Relaxed structures from a DFT study of Cu on W's site at the stacking fault on (110) in WSi2 (I4/mmm)

They can include metastable forms and reference structures, such as a clean host or a free molecule. Learned potentials proposed many of the starting structures, and made any amorphous part.

A guest at one site (CuSi88W43), relaxed in r2SCAN:
132
Lattice="9.0289 0 0 4.4602 7.8503 0 -2.2572 0 24.9182" pbc="T T T"
Si 1.113 0.648 1.169
Si 5.629 0.648 1.17
W 3.372 1.962 1.17
W 7.887 1.962 1.17
Si 5.631 3.277 1.169
Si 10.145 3.277 1.169
Si 3.344 4.574 1.169
Si 7.859 4.573 1.17
W 5.602 5.887 1.171
W 10.117 5.888 1.172
Si 7.861 7.201 1.169
Si 12.375 7.202 1.17
Si 2.26 1.314 3.436
Si 6.774 1.314 3.439
Si 4.485 2.61 3.437
Si 9 2.61 3.44
W 2.229 3.926 3.442
W 6.745 3.925 3.443
Si 4.489 5.239 3.439
Si 9.003 5.24 3.443
Si 6.716 6.536 3.44
Si 11.23 6.535 3.443
W 4.46 7.85 3.443
W 8.976 7.849 3.442
Si 1.109 0.645 5.706
Si 5.632 0.646 5.705
W 3.372 1.962 5.711
W 7.887 1.962 5.712
Si 5.637 3.279 5.706
Si 10.142 3.277 5.705
Si 3.345 4.573 5.704
Si 7.857 4.57 5.719
W 5.603 5.887 5.713
W 10.117 5.887 5.727
Si 7.861 7.202 5.703
Si 12.377 7.204 5.719
Si 4.501 2.613 7.947
W 0.006 0.005 7.983
Si 2.243 1.311 7.95
Si 6.78 1.309 7.988
Si 8.994 2.615 7.988
W 2.217 3.926 7.985
W 6.737 3.917 7.983
Si 4.482 5.238 7.975
Si 8.993 5.23 7.987
Si 6.723 6.536 7.975
Si 11.241 6.544 7.987
W 8.988 7.848 7.984
Cu 3.374 1.964 9.948
Si 3.385 4.546 10.217
W 5.603 5.888 10.232
Si 7.821 7.232 10.216
Si 1.178 0.643 10.282
Si 5.666 0.637 10.257
W 7.887 1.963 10.258
Si 1.077 3.287 10.258
Si 5.569 3.283 10.284
Si 7.869 4.581 10.252
W 10.118 5.888 10.255
Si 3.336 7.196 10.251
Si 3.371 0.7 12.418
Si 3.374 3.225 12.42
Si 7.924 0.615 12.476
W 1.107 1.941 12.501
W 5.637 1.985 12.502
Si 7.85 3.31 12.475
Si 5.628 4.564 12.485
Si 10.147 4.56 12.485
W 3.339 5.864 12.48
W 7.865 5.912 12.481
Si 5.577 7.212 12.485
Si 10.086 7.217 12.485
W 2.25 0.005 14.732
Si -0.009 1.323 14.74
Si 4.513 1.307 14.732
Si 2.231 2.618 14.732
Si 6.753 2.603 14.739
W 4.494 3.922 14.731
W 8.999 3.934 14.733
Si 2.236 5.232 14.735
Si 6.746 5.244 14.736
Si 4.458 6.533 14.736
Si 8.967 6.544 14.736
W 11.235 7.842 14.733
Si -1.145 0.644 17.009
Si 3.367 0.648 17.005
W 1.114 1.964 17.001
W 5.63 1.961 17.001
Si 3.377 3.278 17.005
Si 7.89 3.281 17.008
Si 1.086 4.573 17.009
Si 5.598 4.573 17.004
W 3.344 5.887 17.007
W 7.86 5.888 17.007
Si 5.607 7.204 17.003
Si 10.118 7.203 17.009
W 2.257 0.001 19.276
W 6.771 0 19.276
Si 0.002 1.315 19.275
Si 4.516 1.315 19.275
Si 2.228 2.611 19.276
Si 6.743 2.61 19.276
W 4.488 3.925 19.276
W 9.002 3.925 19.277
Si 2.232 5.239 19.277
Si 6.746 5.24 19.276
Si 4.458 6.536 19.276
Si 8.972 6.536 19.277
Si -1.143 0.649 21.547
Si 3.37 0.648 21.547
W 1.115 1.963 21.546
W 5.629 1.963 21.547
Si 3.374 3.277 21.547
Si 7.888 3.277 21.547
Si 1.086 4.574 21.547
Si 5.601 4.574 21.547
W 3.345 5.888 21.547
W 7.859 5.888 21.547
Si 5.604 7.203 21.547
Si 10.118 7.202 21.547
W 2.257 0 23.818
W 6.771 0 23.818
Si 0.001 1.315 23.817
Si 4.515 1.314 23.817
Si 2.228 2.611 23.817
Si 6.743 2.611 23.817
W 4.487 3.925 23.819
W 9.002 3.925 23.817
Si 2.231 5.239 23.817
Si 6.746 5.24 23.818
Si 4.459 6.536 23.817
Si 8.973 6.536 23.818

A guest at one site (CuSi88W43), relaxed in r2SCAN:
132
Lattice="9.0289 0 0 4.4602 7.8503 0 -2.2572 0 24.9182" pbc="T T T"
Si 1.115 0.649 1.152
Si 5.628 0.648 1.162
W 3.374 1.964 1.17
W 7.885 1.965 1.17
Si 5.631 3.277 1.166
Si 10.145 3.277 1.162
Si 3.344 4.573 1.162
Si 7.858 4.573 1.165
W 5.604 5.885 1.17
W 10.115 5.886 1.169
Si 7.862 7.201 1.162
Si 12.374 7.201 1.152
W 0 0 3.418
W 4.514 0 3.443
Si 2.264 1.318 3.421
Si 6.769 1.313 3.427
Si 4.485 2.61 3.441
Si 9.003 2.614 3.427
W 2.23 3.925 3.442
Si 4.486 5.236 3.427
Si 9.004 5.24 3.441
Si 6.719 6.537 3.427
Si 11.225 6.533 3.421
W 6.744 3.925 3.465
Si 1.12 0.654 5.624
Si 12.369 7.197 5.624
Si 5.63 0.65 5.707
W 3.365 1.955 5.721
W 7.893 1.957 5.716
Si 5.629 3.274 5.72
Si 10.143 3.277 5.707
Si 3.346 4.573 5.706
Si 7.86 4.576 5.721
W 5.596 5.894 5.716
W 10.124 5.896 5.721
Si 7.859 7.2 5.707
Cu 0 0 7.655
W 4.515 0 8.001
Si 2.263 1.314 7.985
Si 6.799 1.31 7.994
Si 4.484 2.617 7.987
Si 8.991 2.593 7.997
W 2.23 3.925 7.981
W 6.745 3.925 8.005
Si 9.006 5.234 7.987
Si 4.499 5.257 7.997
Si 6.69 6.54 7.993
Si 11.227 6.536 7.985
Si 1.082 0.649 10.246
W 3.353 1.953 10.244
Si 5.58 3.281 10.249
Si 7.91 4.569 10.249
W 10.138 5.899 10.245
Si 3.379 7.201 10.246
Si 5.671 0.645 10.257
W 7.911 1.972 10.263
Si 1.092 3.269 10.261
Si 3.37 4.581 10.262
W 5.578 5.879 10.263
Si 7.819 7.205 10.256
Si 3.396 0.644 12.479
Si 7.911 0.641 12.487
W 1.11 1.97 12.49
W 5.621 1.963 12.478
Si 3.343 3.28 12.482
Si 7.851 3.282 12.483
Si 5.639 4.569 12.484
Si 10.146 4.571 12.482
W 3.35 5.88 12.491
W 7.868 5.888 12.476
Si 5.578 7.21 12.487
Si 10.092 7.207 12.479
W 2.26 -0.001 14.733
W 6.769 0.001 14.733
Si 0.002 1.311 14.744
Si 4.514 1.313 14.741
Si 2.228 2.613 14.742
Si 6.74 2.613 14.741
W 4.489 3.926 14.732
W 9 3.925 14.732
Si 2.232 5.237 14.742
Si 6.749 5.238 14.741
Si 4.457 6.539 14.744
Si 8.973 6.538 14.74
Si -1.146 0.647 17.012
Si 3.368 0.647 17.012
W 1.115 1.962 17.003
W 5.629 1.962 17.003
Si 3.376 3.279 17.011
Si 7.891 3.279 17.01
Si 1.083 4.572 17.011
Si 5.598 4.571 17.01
W 3.344 5.888 17.003
W 7.859 5.888 17.004
Si 5.606 7.204 17.011
Si 10.12 7.204 17.012
W 2.257 0 19.276
W 6.772 0 19.275
Si 0.003 1.315 19.277
Si 4.517 1.315 19.278
Si 2.228 2.61 19.278
Si 6.742 2.61 19.278
W 4.487 3.925 19.275
W 9.002 3.925 19.276
Si 2.232 5.24 19.278
Si 6.747 5.24 19.277
Si 4.458 6.535 19.278
Si 8.972 6.535 19.278
Si -1.143 0.648 21.545
Si 3.371 0.648 21.545
W 1.115 1.963 21.546
W 5.63 1.962 21.545
Si 3.374 3.277 21.546
Si 7.888 3.277 21.545
Si 1.087 4.573 21.545
Si 5.601 4.573 21.546
W 3.345 5.888 21.545
W 7.859 5.887 21.546
Si 5.603 7.202 21.545
Si 10.118 7.202 21.545
W 2.257 0 23.816
W 6.772 0 23.815
Si 0.002 1.315 23.812
Si 4.516 1.315 23.813
Si 2.229 2.611 23.813
Si 6.743 2.611 23.812
W 4.487 3.925 23.816
W 9.002 3.925 23.817
Si 2.232 5.239 23.813
Si 6.745 5.239 23.813
Si 4.459 6.535 23.812
Si 8.972 6.535 23.811

A guest at one site (CuSi88W43), relaxed in r2SCAN:
132
Lattice="9.0289 0 0 4.4602 7.8503 0 -2.2572 0 24.9182" pbc="T T T"
Si 1.115 0.648 1.164
Si 5.631 0.652 1.158
W 3.372 1.962 1.157
W 7.887 1.962 1.172
Si 5.63 3.276 1.164
Si 10.143 3.273 1.159
Si 3.348 4.574 1.158
Si 7.857 4.572 1.169
W 5.602 5.887 1.172
W 10.117 5.887 1.198
Si 7.856 7.201 1.159
Si 12.377 7.203 1.169
W 0.012 0.007 3.449
W 4.512 0.002 3.444
Si 2.27 1.321 3.41
Si 6.768 1.312 3.432
Si 4.475 2.604 3.409
Si 9.006 2.613 3.432
W 2.232 3.923 3.444
W 6.733 3.917 3.449
Si 4.485 5.236 3.433
Si 8.994 5.234 3.445
Si 6.72 6.539 3.433
Si 11.24 6.541 3.445
Si 1.088 0.635 5.712
Si 5.612 0.638 5.709
Cu 3.372 1.962 5.661
W 7.887 1.963 5.716
Si 5.657 3.29 5.712
Si 10.162 3.287 5.709
Si 3.327 4.566 5.711
Si 7.856 4.573 5.709
W 5.602 5.888 5.715
W 10.117 5.888 5.717
Si 7.878 7.209 5.711
Si 12.378 7.202 5.708
W 0.009 0.006 7.977
W 4.51 0.001 7.987
Si 2.282 1.323 7.984
Si 6.767 1.309 7.987
Si 4.463 2.602 7.984
Si 9.007 2.616 7.986
W 2.235 3.925 7.987
W 6.735 3.919 7.976
Si 4.484 5.232 7.987
Si 8.992 5.232 7.974
Si 6.721 6.544 7.987
Si 11.242 6.544 7.974
Si 1.142 0.649 10.242
Si 5.658 0.648 10.25
W 7.888 1.963 10.232
Si 1.087 3.278 10.25
Si 5.603 3.277 10.241
Si 3.376 4.571 10.25
Si 7.881 4.57 10.242
W 5.603 5.888 10.239
W 10.117 5.888 10.21
Si 3.324 7.206 10.241
Si 7.83 7.205 10.25
W 3.372 1.963 10.256
Si 3.4 0.646 12.477
Si 7.91 0.647 12.473
W 1.112 1.966 12.474
W 5.633 1.96 12.474
Si 3.344 3.28 12.477
Si 7.862 3.279 12.473
Si 5.629 4.569 12.474
Si 10.139 4.577 12.473
W 3.341 5.891 12.472
W 7.864 5.886 12.473
Si 5.575 7.208 12.474
Si 10.094 7.199 12.473
W 2.257 0 14.726
W 6.772 0 14.73
Si 0.001 1.313 14.737
Si 4.517 1.312 14.737
Si 2.227 2.613 14.737
Si 6.742 2.612 14.737
W 4.487 3.925 14.726
W 9.001 3.925 14.729
Si 2.232 5.238 14.737
Si 6.746 5.237 14.737
Si 4.457 6.539 14.737
Si 8.972 6.538 14.738
Si -1.147 0.646 17.007
Si 3.368 0.646 17.008
W 1.115 1.962 16.998
W 5.629 1.963 16.999
Si 3.377 3.279 17.007
Si 7.891 3.279 17.007
Si 1.083 4.571 17.008
Si 5.598 4.572 17.007
W 3.345 5.887 16.999
W 7.859 5.888 16.998
Si 5.607 7.204 17.007
Si 10.121 7.204 17.007
W 2.257 0 19.273
W 6.771 0 19.274
Si 0.002 1.315 19.275
Si 4.517 1.315 19.275
Si 2.228 2.61 19.275
Si 6.742 2.61 19.275
W 4.488 3.925 19.274
W 9.002 3.925 19.273
Si 2.233 5.24 19.275
Si 6.747 5.24 19.276
Si 4.458 6.535 19.275
Si 8.972 6.535 19.276
Si -1.144 0.648 21.543
Si 3.371 0.647 21.544
W 1.115 1.963 21.545
W 5.629 1.962 21.546
Si 3.374 3.277 21.543
Si 7.888 3.277 21.544
Si 1.086 4.573 21.544
Si 5.601 4.573 21.545
W 3.345 5.887 21.546
W 7.86 5.888 21.546
Si 5.604 7.202 21.544
Si 10.118 7.202 21.545
W 6.771 -0.001 23.82
Si 0.002 1.314 23.807
Si 4.516 1.314 23.812
Si 2.228 2.61 23.807
Si 6.743 2.611 23.812
W 4.488 3.925 23.82
W 9 3.929 23.818
Si 2.232 5.24 23.812
Si 6.747 5.24 23.816
Si 4.459 6.535 23.812
Si 8.973 6.535 23.816
W 6.72 7.846 23.818

A guest at one site (CuSi88W43), relaxed in r2SCAN:
132
Lattice="9.0289 0 0 4.4602 7.8503 0 -2.2572 0 24.9182" pbc="T T T"
Si 1.093 0.636 1.167
Si 5.615 0.639 1.168
Cu 3.373 1.962 1.153
W 7.887 1.963 1.169
Si 5.652 3.289 1.168
Si 10.159 3.286 1.168
Si 3.329 4.566 1.168
Si 7.86 4.574 1.167
W 5.603 5.888 1.168
W 10.117 5.888 1.17
Si 7.876 7.209 1.168
Si 12.374 7.201 1.167
W 0.012 0.007 3.432
W 4.514 0.001 3.44
Si 6.767 1.312 3.445
Si 9.007 2.613 3.446
W 2.231 3.925 3.44
W 6.733 3.918 3.432
Si 4.484 5.235 3.445
Si 8.994 5.234 3.431
Si 6.721 6.54 3.446
Si 11.239 6.541 3.431
Si 2.276 1.325 3.451
Si 4.469 2.601 3.45
Si 1.113 0.648 5.708
Si 5.627 0.651 5.715
W 3.373 1.963 5.725
W 7.887 1.963 5.711
Si 5.632 3.278 5.708
Si 10.147 3.275 5.715
Si 3.345 4.571 5.715
Si 7.854 4.57 5.706
W 5.603 5.888 5.711
W 10.117 5.888 5.687
Si 7.86 7.205 5.715
Si 12.381 7.205 5.705
W 0 0 7.98
Si 2.261 1.313 7.984
Si 6.774 1.312 7.981
Si 4.485 2.613 7.984
Si 9 2.614 7.981
W 2.228 3.929 7.982
W 6.745 3.925 7.979
Si 4.49 5.238 7.981
Si 9.005 5.238 7.977
Si 6.716 6.538 7.981
Si 11.229 6.537 7.977
W 8.977 7.846 7.982
Si 1.14 0.646 10.245
Si 5.654 0.646 10.244
W 3.372 1.962 10.238
W 7.887 1.963 10.236
Si 1.091 3.28 10.244
Si 5.605 3.279 10.245
Si 3.369 4.571 10.244
Si 7.885 4.572 10.243
W 5.603 5.888 10.237
W 10.117 5.888 10.238
Si 3.32 7.203 10.243
Si 7.836 7.204 10.244
Si 3.397 0.646 12.473
Si 7.912 0.647 12.471
W 1.114 1.963 12.474
W 5.629 1.962 12.476
Si 3.346 3.279 12.472
Si 7.862 3.279 12.472
Si 5.628 4.572 12.472
Si 10.141 4.571 12.472
W 3.345 5.887 12.475
W 7.859 5.888 12.474
Si 5.578 7.204 12.473
Si 10.091 7.204 12.471
W 2.256 0 14.728
W 6.771 0 14.729
Si 0.002 1.313 14.735
Si 4.516 1.312 14.735
Si 2.227 2.612 14.735
Si 6.741 2.613 14.735
W 4.487 3.925 14.73
W 9.001 3.925 14.728
Si 2.232 5.237 14.735
Si 6.747 5.238 14.736
Si 4.457 6.538 14.735
Si 8.971 6.537 14.736
Si -1.147 0.646 17.004
Si 3.367 0.645 17.005
W 1.114 1.962 16.999
W 5.629 1.962 17
Si 3.377 3.279 17.004
Si 7.891 3.28 17.004
Si 1.082 4.571 17.005
Si 5.598 4.572 17.006
W 3.345 5.888 17.001
W 7.859 5.887 17
Si 5.607 7.204 17.005
Si 10.121 7.204 17.005
W 6.771 0 19.278
Si 0.004 1.316 19.269
Si 4.517 1.315 19.272
Si 2.226 2.609 19.268
Si 6.742 2.611 19.272
W 4.488 3.925 19.278
W 9 3.929 19.275
Si 2.232 5.241 19.272
Si 6.748 5.241 19.276
Si 4.458 6.535 19.272
Si 8.971 6.535 19.276
W 6.72 7.847 19.275
Si -1.142 0.649 21.543
Si 3.373 0.652 21.537
W 1.115 1.962 21.533
W 5.629 1.962 21.548
Si 3.372 3.276 21.543
Si 7.886 3.273 21.538
Si 1.091 4.573 21.537
Si 5.599 4.572 21.547
W 3.345 5.888 21.548
Si 5.6 7.203 21.538
Si 10.12 7.203 21.548
W 7.859 5.888 21.573
W 2.256 0.001 23.817
W 6.784 0.007 23.823
Si 0.015 1.323 23.796
Si 4.509 1.312 23.809
Si 2.214 2.602 23.796
Si 6.75 2.613 23.808
W 4.475 3.918 23.823
W 9.002 3.924 23.817
Si 2.226 5.235 23.808
Si 6.737 5.234 23.823
Si 4.464 6.54 23.808
Si 8.982 6.541 23.823

A guest at one site (CuSi88W43), relaxed in r2SCAN:
132
Lattice="9.0289 0 0 4.4602 7.8503 0 -2.2572 0 24.9182" pbc="T T T"
Si 5.613 0.639 1.183
Si 1.12 0.651 1.175
W 3.373 1.962 1.168
W 7.875 1.956 1.16
Si 5.625 3.272 1.175
Si 10.136 3.272 1.16
Si 3.353 4.579 1.16
Si 7.864 4.578 1.175
W 5.615 5.895 1.16
W 10.116 5.889 1.168
Si 7.876 7.211 1.184
Si 12.369 7.199 1.175
W 0 0 3.437
Si 2.258 1.311 3.445
Si 6.772 1.314 3.439
Si 4.489 2.609 3.445
Si 8.998 2.609 3.436
W 2.23 3.925 3.412
W 6.745 3.925 3.437
Si 4.492 5.241 3.436
Si 9 5.241 3.445
Si 6.717 6.536 3.439
Si 11.231 6.539 3.445
W 4.514 0 3.451
Si 1.111 0.647 5.711
Si 5.624 0.645 5.714
W 3.37 1.967 5.712
W 7.887 1.963 5.709
Si 5.634 3.279 5.71
Si 10.15 3.28 5.706
Si 3.34 4.571 5.706
Si 7.856 4.571 5.711
W 5.603 5.888 5.709
W 10.12 5.884 5.712
Si 7.866 7.205 5.713
Si 12.379 7.204 5.71
W 0 0 7.983
W 4.515 0 7.984
Si 2.261 1.313 7.979
Si 6.775 1.313 7.98
Si 4.484 2.613 7.979
Si 9 2.613 7.978
W 2.23 3.925 7.983
W 6.745 3.925 7.983
Si 4.49 5.238 7.978
Si 9.006 5.238 7.979
Si 6.715 6.538 7.98
Si 11.229 6.537 7.979
Si 1.141 0.646 10.243
Si 5.654 0.646 10.243
W 3.373 1.962 10.239
W 7.887 1.963 10.237
Si 1.091 3.279 10.241
Si 5.604 3.278 10.243
Si 3.369 4.571 10.241
Si 7.886 4.571 10.243
W 5.602 5.888 10.237
W 10.117 5.888 10.239
Si 3.32 7.203 10.243
Si 7.835 7.204 10.242
Si 3.397 0.646 12.47
Si 7.912 0.647 12.47
W 1.115 1.963 12.474
W 5.629 1.963 12.476
Si 3.346 3.279 12.47
Si 7.863 3.279 12.472
Si 5.628 4.572 12.47
Si 10.141 4.571 12.471
W 3.344 5.887 12.476
W 7.859 5.888 12.474
Si 5.578 7.204 12.47
Si 10.091 7.204 12.47
W 2.257 0 14.729
W 6.772 0 14.73
Si 0.003 1.313 14.734
Si 4.516 1.312 14.733
Si 2.226 2.612 14.733
Si 6.742 2.613 14.735
W 4.487 3.925 14.73
W 9.001 3.925 14.73
Si 2.232 5.237 14.734
Si 6.748 5.238 14.734
Si 4.457 6.538 14.733
Si 8.971 6.537 14.734
Si -1.147 0.647 17.002
Si 3.366 0.645 17
W 1.112 1.966 17.001
W 5.629 1.963 17.004
Si 3.376 3.279 17.002
Si 7.892 3.28 17.007
Si 1.082 4.571 17.007
Si 5.598 4.571 17.003
W 3.345 5.887 17.004
W 7.861 5.883 17.001
Si 5.608 7.205 16.999
Si 10.121 7.203 17.002
W 2.257 0 19.262
W 6.772 0 19.276
Si 0.001 1.311 19.268
Si 4.515 1.314 19.274
Si 2.232 2.609 19.268
Si 6.74 2.609 19.277
W 4.487 3.925 19.276
W 9.002 3.925 19.301
Si 2.234 5.241 19.277
Si 6.743 5.241 19.267
Si 4.46 6.536 19.274
Si 8.974 6.539 19.268
Si 3.356 0.639 21.529
Si -1.137 0.651 21.538
W 1.115 1.962 21.545
Si 3.368 3.273 21.538
Si 5.606 4.578 21.538
W 7.859 5.889 21.545
Si 5.619 7.211 21.53
Si 10.111 7.2 21.538
W 5.617 1.955 21.553
Si 7.879 3.272 21.553
Si 1.096 4.579 21.553
W 3.357 5.895 21.553
Cu 2.257 0 23.816
W 6.772 0 23.816
Si 0.015 1.324 23.816
Si 4.537 1.327 23.816
Si 2.214 2.603 23.815
Si 6.745 2.612 23.816
W 4.487 3.925 23.816
W 9.002 3.925 23.816
Si 2.23 5.238 23.816
Si 6.761 5.247 23.816
Si 4.438 6.524 23.815
Si 8.959 6.527 23.815
